Relaxed structures: P21/c La2SiO5(10-1) on Pc Ag2ZnSiS4(010)

2 cells of La2SiO5(10-1) on 3 of Ag2ZnSiS4(010), with [010] along [101]; the film is strained by +4.8% and −0.8% in the plane and −1.1% along its normal. The learned potential PET-MAD placed the film on the substrate, for up to three pairs of terminations. DFT then relaxed up to 6 Å on each side of the interface, with the rest of the substrate held and the rest of the film rigid, and the same atoms of each slab alone.

The interface (36 Ag, 48 La, 120 O, 72 S, 42 Si and 18 Zn atoms), relaxed in r2SCAN+rVV10:
336
Lattice="-0.0649 7.8577 0 -19.2062 0 0 0 0 50.4" pbc="T T F"
S -15.513 6.219 6.551
S -9.111 6.219 6.551
S -2.709 6.219 6.551
S -15.165 1.838 6.875
S -8.763 1.838 6.875
S -2.361 1.838 6.875
Ag -13.276 5.83 7.43
Ag -6.874 5.83 7.43
Ag -0.472 5.83 7.43
S -18.124 0.064 7.478
S -11.722 0.064 7.478
S -5.319 0.064 7.478
Zn -13.05 1.883 7.615
Zn -6.648 1.883 7.615
Zn -0.246 1.883 7.615
Si -15.968 0.031 7.69
Si -9.566 0.031 7.69
Si -3.163 0.031 7.69
Ag -15.856 4.118 7.904
Ag -9.454 4.118 7.904
Ag -3.052 4.118 7.904
S -18.459 3.829 8.248
S -12.057 3.829 8.248
S -5.655 3.829 8.248
S -15.418 7.838 9.777
Ag -12.869 7.834 9.831
S -9.016 7.838 9.777
Ag -6.467 7.834 9.831
S -2.614 7.838 9.777
Ag -0.065 7.834 9.831
Si -19.198 3.986 10.254
Si -12.796 3.986 10.254
Si -6.394 3.986 10.254
S -14.927 4.074 10.323
S -8.525 4.074 10.323
S -2.123 4.074 10.323
Zn -16.015 5.993 11.029
Zn -9.613 5.993 11.029
Zn -3.211 5.993 11.029
Ag -16.12 1.981 11.088
Ag -9.718 1.981 11.088
Ag -3.316 1.981 11.088
S -18.355 5.757 11.078
S -11.953 5.757 11.078
S -5.551 5.757 11.078
S -18.611 2.172 11.223
S -12.209 2.172 11.223
S -5.807 2.172 11.223
S -15.428 6.128 13.3
S -9.026 6.128 13.3
S -2.624 6.128 13.3
Ag -12.945 5.905 13.434
Ag -6.543 5.905 13.434
Ag -0.141 5.905 13.434
S -15.152 1.79 13.457
S -8.75 1.79 13.457
S -2.348 1.79 13.457
Zn -12.828 2.027 13.473
Zn -6.426 2.027 13.473
Zn -0.024 2.027 13.473
S -18.115 0.139 14.225
S -11.713 0.139 14.225
S -5.311 0.139 14.225
Si -15.989 0.037 14.325
Si -9.587 0.037 14.325
Si -3.185 0.037 14.325
Ag -16.037 3.929 14.528
Ag -9.635 3.929 14.528
Ag -3.233 3.929 14.528
S -18.558 3.872 14.7
S -12.156 3.872 14.7
S -5.754 3.872 14.7
S -15.39 7.801 16.351
S -8.988 7.801 16.351
S -2.586 7.801 16.351
Ag -12.804 0 16.523
Ag -6.402 0 16.523
Ag 0 0 16.523
Si -19.223 3.966 16.727
Si -12.821 3.966 16.727
Si -6.419 3.966 16.727
S -14.947 4.068 16.826
S -8.544 4.068 16.826
S -2.143 4.068 16.826
Ag -16.114 1.976 17.617
Ag -9.712 1.976 17.617
Ag -3.31 1.976 17.617
S -18.385 5.719 17.594
S -11.983 5.719 17.594
S -5.581 5.719 17.594
Zn -16.061 5.955 17.578
Zn -9.659 5.955 17.578
Zn -3.257 5.955 17.578
S -18.596 2.199 17.751
S -12.195 2.199 17.751
S -5.792 2.199 17.751
S -9.107 6.025 19.843
S -2.589 6.165 19.805
Ag -6.634 5.925 19.95
S -15.442 6.199 19.855
Ag -0.123 6.163 19.905
S -8.772 1.641 20.03
S -15.121 1.885 19.962
S -2.352 1.866 19.994
Zn -12.776 2.008 20.02
Zn -6.456 2.032 19.998
Zn -0.029 2.151 20
Ag -12.95 5.881 19.973
S -5.285 0.129 20.582
Si -3.176 0.075 20.812
Si -15.962 0.156 20.837
S -18.087 0.293 20.791
S -11.76 0.103 20.862
Si -9.695 7.763 20.942
Ag -9.658 3.821 21.015
Ag -3.295 4.037 21.048
Ag -16.065 3.962 21.115
S -18.604 4.064 21.119
S -5.829 3.896 21.171
S -12.179 3.851 21.267
Ag -6.528 7.538 22.774
S -2.608 7.826 22.848
S -15.249 0.032 22.88
S -9.036 7.483 22.967
Ag -19.174 0.159 23.124
Si -6.465 3.712 23.223
Si -0.068 4.17 23.156
S -8.604 3.708 23.33
Si -12.816 3.902 23.31
Zn -16.136 5.816 23.293
Ag -12.693 7.804 23.292
Ag -3.293 2.284 23.389
S -14.974 3.906 23.429
S -2.197 4.423 23.405
Ag -16.594 1.874 23.938
S -5.657 1.883 23.908
S -18.271 5.864 24.04
Ag -9.841 1.656 24.074
Zn -3.661 6.129 24.058
S -18.99 2.435 24.245
S -5.897 5.529 24.199
S -11.926 5.582 24.224
Zn -9.544 5.531 24.367
S -12.287 2.204 24.482
O -3.407 6.571 25.909
O -16.535 2.6 26.277
O -9.412 5.608 26.296
O -7.046 2.878 26.357
O -13.477 7.254 26.362
O -9.42 1.426 26.457
O -14.443 4.549 26.566
O -18.905 1.099 26.725
La -14.347 1.612 26.819
La -4.884 1.765 26.849
O -4.627 4.161 26.758
O -19.118 5.264 26.972
La -1.204 7.164 27.02
La -11.004 7.46 26.957
Si -4.039 5.63 27.124
Si -8.067 1.947 27.214
Si -13.758 5.864 27.21
Si -17.505 1.698 27.261
La -1.095 3.319 27.306
La -10.857 3.548 27.266
La -7.176 5.04 27.286
La -16.788 4.906 27.441
O -2.634 1.45 27.571
O -12.096 1.606 27.692
O -16.492 0.543 27.767
O -7.157 0.777 27.847
O -12.252 5.483 27.808
O -5.23 6.512 27.833
O -2.7 5.387 28.029
O -8.684 3.111 28.226
O -18.041 2.874 28.297
O -14.736 6.298 28.434
O -14.464 1.903 29.184
O -4.92 1.859 29.221
O -8.369 6.081 29.345
O -10.764 7.414 29.412
O -6.338 4.212 29.503
O -17.876 6.114 29.473
O -1.137 7.388 29.454
O -11.012 3.565 29.631
O -15.985 4.149 29.586
O -1.332 3.391 29.658
La -6.298 7.629 29.904
La -15.87 7.637 29.974
La -2.63 1.424 30.067
La -12.191 1.529 30.141
Si -15.11 2.989 30.248
Si -5.537 3.018 30.228
Si -19.007 6.947 30.317
Si -9.438 6.931 30.271
La -2.662 5.373 30.439
La -12.359 5.46 30.394
La -8.668 3.783 30.546
La -18.255 3.728 30.575
O -4.005 7.368 30.787
O -8.603 0.321 30.926
O -13.535 7.471 30.87
O -18.244 0.375 30.979
O -13.786 3.525 31.045
O -4.211 3.51 31.045
O -6.606 2.186 31.144
O -16.123 2.128 31.192
O -10.007 5.813 31.353
O -0.404 5.813 31.353
O -16.018 7 32.31
O -6.415 7 32.31
O -9.788 2.776 32.536
O -0.185 2.776 32.536
O -12.178 1.443 32.615
O -2.575 1.443 32.615
O -17.349 4.591 32.689
O -7.746 4.591 32.689
O -12.405 5.381 32.844
O -2.802 5.381 32.844
La -17.309 1.205 33.116
La -7.706 1.205 33.116
La -13.73 7.393 33.246
La -4.127 7.393 33.246
Si -16.592 5.85 33.345
Si -6.989 5.85 33.345
Si -10.857 1.928 33.455
Si -1.254 1.928 33.455
La -13.745 3.476 33.572
La -4.142 3.476 33.572
La -10.138 5.141 33.702
La -0.535 5.141 33.702
O -15.008 1.459 33.981
O -5.404 1.459 33.981
O -10.091 0.689 34.128
O -0.488 0.689 34.128
O -15.262 5.421 34.192
O -5.659 5.421 34.192
O -17.671 6.674 34.267
O -8.068 6.674 34.267
O -11.441 3.056 34.501
O -1.838 3.056 34.501
O -17.429 1.899 35.464
O -7.826 1.899 35.464
O -11.258 6.142 35.699
O -1.655 6.142 35.699
O -18.778 4.264 35.829
O -9.175 4.264 35.829
O -13.67 7.391 35.769
O -4.067 7.391 35.769
O -13.863 3.499 35.986
O -4.26 3.499 35.986
La -18.795 7.674 36.264
La -9.192 7.674 36.264
La -15.124 1.482 36.393
La -5.521 1.482 36.393
Si -18.013 3.028 36.508
Si -8.41 3.028 36.508
Si -12.341 6.964 36.618
Si -2.738 6.964 36.618
La -15.205 5.421 36.716
La -5.602 5.421 36.716
La -11.562 3.754 36.849
La -1.959 3.754 36.849
O -16.526 7.434 37.12
O -6.923 7.434 37.12
O -11.522 0.365 37.277
O -1.919 0.365 37.277
O -16.694 3.518 37.348
O -7.091 3.518 37.348
O -19.082 2.181 37.427
O -9.479 2.181 37.427
O -12.916 5.813 37.652
O -3.313 5.813 37.652
O -18.927 7 38.61
O -9.324 7 38.61
O -12.697 2.776 38.836
O -3.094 2.776 38.836
O -15.087 1.443 38.914
O -5.484 1.443 38.914
O -10.639 4.613 38.969
O -1.036 4.613 38.969
O -15.365 5.395 39.135
O -5.761 5.395 39.135
La -10.634 1.186 39.408
La -1.031 1.186 39.408
La -16.628 7.389 39.556
La -7.025 7.389 39.556
Si -13.771 1.94 39.75
Si -4.167 1.94 39.75
Si -9.923 5.877 39.651
Si -0.32 5.877 39.651
La -16.672 3.481 39.869
La -7.069 3.481 39.869
La -13.018 5.186 40.007
La -3.415 5.186 40.007
O -17.929 1.438 40.309
O -8.326 1.438 40.309
O -13.023 0.699 40.444
O -3.419 0.699 40.444
O -18.21 5.407 40.522
O -8.607 5.407 40.522
O -11.039 6.726 40.498
O -1.435 6.726 40.498
O -14.366 3.09 40.775
O -4.762 3.09 40.775
O -10.756 1.888 41.71
O -1.153 1.888 41.71
O -14.199 5.991 41.989
O -4.596 5.991 41.989
O -12.065 4.322 42.066
O -2.462 4.322 42.066
O -16.599 7.36 42.08
O -6.996 7.36 42.08
O -16.68 3.398 42.296
O -7.076 3.398 42.296
La -12.151 0.015 42.632
La -2.548 0.015 42.632
La -18.119 1.423 42.637
La -8.516 1.423 42.637
Si -11.283 3.086 42.747
Si -1.68 3.086 42.747
Si -15.278 6.839 42.925
Si -5.675 6.839 42.925
La -14.486 3.704 43.043
La -4.882 3.704 43.043
La -18.174 5.46 42.969
La -8.57 5.46 42.969
O -9.854 7.398 43.249
O -0.251 7.398 43.249
O -14.389 0.222 43.522
O -4.786 0.222 43.522
O -9.883 3.512 43.464
O -0.28 3.512 43.464
O -12.42 2.292 43.602
O -2.817 2.292 43.602
O -15.875 5.653 43.893
O -6.272 5.653 43.893

The strained slab of P21/c La2SiO5(10-1) alone (48 La, 120 O and 24 Si atoms), relaxed in r2SCAN+rVV10:
192
Lattice="-0.0649 7.8577 0 -19.2062 0 0 0 0 32" pbc="T T F"
O -13.076 7.167 7.085
O -3.474 7.167 7.084
O -16.432 2.635 7.364
O -6.829 2.635 7.364
O -14.514 4.754 7.425
O -4.91 4.753 7.425
O -19.002 1.463 7.492
O -9.398 1.463 7.492
O -19.085 5.44 7.73
O -9.482 5.441 7.73
La -14.416 1.24 7.939
La -4.813 1.24 7.939
Si -13.674 5.969 8.043
Si -4.071 5.968 8.043
La -10.777 7.36 8
La -1.175 7.36 8
Si -17.588 1.852 8.211
Si -7.985 1.852 8.211
La -16.727 4.941 8.343
La -7.124 4.94 8.343
La -10.735 3.525 8.37
La -1.132 3.525 8.37
O -12.192 1.592 8.672
O -2.588 1.591 8.672
O -16.828 0.586 8.867
O -7.225 0.586 8.867
O -12.349 5.44 8.883
O -2.746 5.441 8.883
O -14.745 6.806 9.001
O -5.144 6.805 8.999
O -18.093 3.044 9.267
O -8.49 3.044 9.267
O -14.542 1.859 10.208
O -4.938 1.859 10.208
O -10.737 7.413 10.447
O -1.134 7.413 10.448
O -15.835 4.286 10.536
O -6.232 4.286 10.536
O -17.903 6.087 10.485
O -8.3 6.086 10.485
O -10.942 3.509 10.688
O -1.339 3.509 10.688
La -15.934 7.639 10.972
La -6.33 7.638 10.972
La -12.224 1.491 11.114
La -2.621 1.491 11.114
Si -15.108 3.029 11.228
Si -5.505 3.028 11.228
Si -19.023 6.947 11.326
Si -9.419 6.946 11.326
La -12.31 5.431 11.422
La -2.707 5.431 11.422
La -18.24 3.786 11.579
La -8.637 3.786 11.579
O -13.578 7.414 11.842
O -3.975 7.414 11.842
O -18.235 0.359 11.995
O -8.631 0.359 11.995
O -13.762 3.477 12.044
O -4.159 3.477 12.044
O -16.195 2.228 12.154
O -6.592 2.227 12.154
O -10.021 5.824 12.371
O -0.418 5.824 12.371
O -16.032 7.012 13.329
O -6.429 7.012 13.329
O -12.192 1.455 13.633
O -2.589 1.455 13.633
O -9.802 2.787 13.555
O -0.199 2.787 13.555
O -17.363 4.603 13.707
O -7.76 4.603 13.707
O -12.42 5.393 13.863
O -2.816 5.393 13.863
La -17.323 1.216 14.134
La -7.72 1.216 14.134
La -13.744 7.405 14.264
La -4.141 7.405 14.264
Si -16.607 5.862 14.364
Si -7.004 5.862 14.364
Si -10.872 1.94 14.474
Si -1.268 1.94 14.474
La -13.759 3.487 14.59
La -4.156 3.487 14.59
La -10.152 5.152 14.72
La -0.549 5.152 14.72
O -15.022 1.47 15
O -5.419 1.47 15
O -10.105 0.701 15.146
O -0.502 0.701 15.146
O -15.276 5.433 15.211
O -5.673 5.433 15.211
O -17.686 6.685 15.286
O -8.082 6.685 15.286
O -11.455 3.067 15.52
O -1.852 3.067 15.52
O -17.443 1.911 16.483
O -7.84 1.911 16.483
O -11.272 6.154 16.717
O -1.669 6.154 16.717
O -18.792 4.275 16.848
O -9.189 4.275 16.848
O -13.684 7.402 16.787
O -4.081 7.402 16.787
O -13.877 3.51 17.004
O -4.274 3.51 17.004
La -18.809 7.686 17.282
La -9.206 7.686 17.282
La -15.139 1.493 17.411
La -5.535 1.493 17.411
Si -18.027 3.04 17.527
Si -8.424 3.04 17.527
Si -12.355 6.975 17.637
Si -2.752 6.975 17.637
La -15.219 5.433 17.735
La -5.616 5.433 17.735
La -11.576 3.765 17.867
La -1.973 3.765 17.867
O -16.541 7.446 18.138
O -6.938 7.446 18.138
O -11.536 0.376 18.296
O -1.933 0.376 18.296
O -19.096 2.192 18.446
O -9.493 2.192 18.446
O -16.708 3.529 18.367
O -7.105 3.529 18.367
O -12.931 5.824 18.671
O -3.327 5.824 18.671
O -18.941 7.012 19.628
O -9.338 7.012 19.628
O -15.101 1.455 19.933
O -5.498 1.455 19.933
O -12.711 2.787 19.854
O -3.108 2.787 19.854
O -10.654 4.625 19.988
O -1.05 4.625 19.988
O -15.379 5.406 20.154
O -5.776 5.406 20.154
La -10.648 1.198 20.427
La -1.045 1.198 20.427
La -16.642 7.401 20.574
La -7.039 7.401 20.574
Si -9.937 5.888 20.669
Si -0.334 5.888 20.669
Si -13.785 1.952 20.768
Si -4.182 1.952 20.768
La -16.686 3.492 20.887
La -7.083 3.492 20.887
La -13.032 5.198 21.026
La -3.429 5.198 21.026
O -17.943 1.45 21.328
O -8.34 1.45 21.328
O -13.037 0.711 21.463
O -3.433 0.711 21.463
O -18.224 5.419 21.541
O -8.621 5.419 21.541
O -11.053 6.737 21.517
O -1.45 6.737 21.517
O -14.38 3.101 21.794
O -4.777 3.101 21.794
O -10.77 1.9 22.729
O -1.167 1.9 22.729
O -14.214 6.002 23.008
O -4.61 6.002 23.008
O -12.079 4.334 23.085
O -2.476 4.334 23.085
O -16.613 7.372 23.099
O -7.01 7.372 23.099
O -16.694 3.41 23.315
O -7.09 3.41 23.315
La -12.165 0.026 23.65
La -2.562 0.026 23.65
La -18.133 1.434 23.656
La -8.53 1.434 23.656
Si -11.297 3.098 23.766
Si -1.694 3.098 23.766
Si -15.292 6.851 23.944
Si -5.689 6.851 23.944
La -18.188 5.471 23.988
La -8.585 5.471 23.988
La -14.5 3.715 24.061
La -4.897 3.715 24.061
O -9.868 7.409 24.268
O -0.265 7.409 24.268
O -14.403 0.233 24.541
O -4.8 0.233 24.541
O -9.897 3.524 24.483
O -0.294 3.524 24.483
O -12.434 2.303 24.621
O -2.831 2.303 24.621
O -15.889 5.665 24.912
O -6.286 5.665 24.912
